Relaxed surfaces of Pt2SbBi (P-6m2)

Miller indices refer to the conventional cell with roughly a = 4.3 Å, c = 5.5 Å. A slab's termination, or an adsorbate's site, needn't be the most stable one. Unless it was free, the lattice is the bulk crystal's, which may come from another functional.

A (11-20) slab (4 Bi, 8 Pt and 4 Sb atoms), relaxed in RPBE:
16
Lattice="5.6094 0 0 0 7.5488 0 0 0 20.9975" pbc="T T F"
Bi 2.805 2.419 7.119
Sb 0 5.244 7.274
Pt 1.393 0.019 7.605
Pt 4.217 0.019 7.605
Pt 1.372 3.73 9.246
Pt 4.237 3.73 9.246
Sb 0 1.293 9.501
Bi 2.805 6.194 9.547
Bi 2.805 2.419 11.45
Sb 0 5.067 11.497
Pt 1.372 7.504 11.752
Pt 4.237 7.504 11.752
Pt 1.393 3.793 13.392
Pt 4.217 3.793 13.392
Sb 0 1.469 13.723
Bi 2.805 6.193 13.879

A (11-20) slab with H added as an adsorbate (4 Bi, 1 H, 8 Pt and 4 Sb atoms), relaxed in RPBE with the first 8 atoms held:
17
Lattice="5.6094 0 0 0 7.5488 0 0 0 20.9975" pbc="T T F"
Bi 2.805 2.419 5.869
Sb 0 5.244 6.024
Pt 1.393 0.019 6.355
Pt 4.217 0.019 6.355
Pt 1.372 3.73 7.996
Pt 4.237 3.73 7.996
Sb 0 1.293 8.251
Bi 2.805 6.194 8.297
Bi 2.805 2.43 10.181
Sb 0 5.037 10.327
Pt 1.371 7.511 10.496
Pt 4.238 7.511 10.496
Pt 1.371 3.661 12.287
Pt 4.239 3.661 12.287
Sb 0 1.289 12.581
Bi 2.805 6.166 12.586
H 2.805 3.091 13.168

A (11-20) slab with H added as an adsorbate (4 Bi, 1 H, 8 Pt and 4 Sb atoms), relaxed in RPBE with the first 8 atoms held:
17
Lattice="5.6094 0 0 0 7.5488 0 0 0 20.9975" pbc="T T F"
Bi 2.805 2.419 5.869
Sb 0 5.244 6.024
Pt 1.393 0.019 6.355
Pt 4.217 0.019 6.355
Pt 1.372 3.73 7.996
Pt 4.237 3.73 7.996
Sb 0 1.293 8.251
Bi 2.805 6.194 8.297
Bi 2.806 2.464 10.193
Sb 0 5.084 10.299
Pt 1.38 7.492 10.509
Pt 4.22 7.483 10.519
Pt 1.405 3.817 12.211
Pt 4.201 3.829 12.213
Sb 5.604 1.497 12.342
Bi 2.793 6.189 12.664
H 0.02 0.732 13.908
